Crystal record: NbMnGaC (P-6m2)

NbMnGaC was modelled from TiMnGaC (P-6m2; itself a constructed crystal) by replacing Ti by Nb.

Structure relaxed by PBEsol in the program VASP. Also run on that structure: r2SCAN (GPAW). Relaxed separately: the machine-learned potential MACE-MPA-0.

Computing times, on virtual CPUs of a shared Intel Xeon server
Method | k-points | One run
PBEsol (VASP) | 15×15×3 | not given
r2SCAN (GPAW) | 15×15×3 | 4 min on 8 CPUs
TM (VASP) | 15×15×3 | not given
MACE-MPA-0 | n/a | under 1 s on 1 CPU
PBEsol+DMFT (w2dynamics) | 18×18×4 | not given
One run is the wall time to compute the 8-atom cell from scratch, at fixed geometry with those k-points, plus any analysis of its bands, orbitals and charges, which differs between methods. DMFT's k-points and times are for primitive cells, which can have fewer atoms, and one run covers its bands and all the iterations of its loop.

The formation energy's elemental references include diamond-cubic C and antiferromagnetic fcc Mn. The anisotropy is the energy with the spins across an axis, as a mean over such directions, less that with them along it. Here that axis is the crystal's main axis of symmetry. It is the spin-orbit part alone, with no dipolar or shape energy, for a perfectly ordered crystal at 0 K, from the magnetic force theorem on a finer k-mesh than the one listed (in the first method, 25×25×5). In tests on 17 metals, PBEsol gave the measured sign for 16, but came within a factor of two for only 10. Bulk NbMnGaC was computed with parallel spins. At its relaxed geometry under PBEsol, one antiparallel start ends about 35 meV per magnetic atom higher, and no other order was tried.

The crystal is hexagonal (P-6m2). Its primitive cell in extended XYZ format, in Å:
8
Lattice="3.0215 0 0 -1.5108 2.6167 0 0 0 12.5781" pbc="T T T"
C 1.511 0.872 2.769
C 1.511 0.872 9.809
Nb 0 0 4.092
Nb 0 0 8.486
Mn 0 1.744 1.966
Mn 0 1.744 10.612
Ga 0 0 0
Ga 0 1.744 6.289

At 0 K, MACE-MPA-0 finds no imaginary vibration in a supercell of 32 atoms.

Property | PBEsol | MACE-MPA-0 | r2SCAN
Formation energy (eV/atom) | −0.361 | −0.347 | n/a
Spin moment per atom (μB) | 0.24 | n/a | 0.41
Volume per atom (Å³) | 12.43 | 12.61 | n/a
Magnetocrystalline anisotropy (positive for an easy axis), in meV/atom | −0.030 | n/a | n/a

It has no band gap in PBEsol, and the states at the Fermi level are mainly Mn d and Nb d. Dynamical mean-field theory (PBEsol+DMFT in w2dynamics; U = 6 eV and J = 0.76 eV on Mn d; U = 3 eV and J = 0.48 eV on Nb d) describes the paramagnet at 600 K. Such results depend on U and J. The paramagnet is a metal whose quasiparticles are damped, so its mass enhancement is rough. It has a mass enhancement of 1.8 and unscreened d moments of up to 0.7 μB.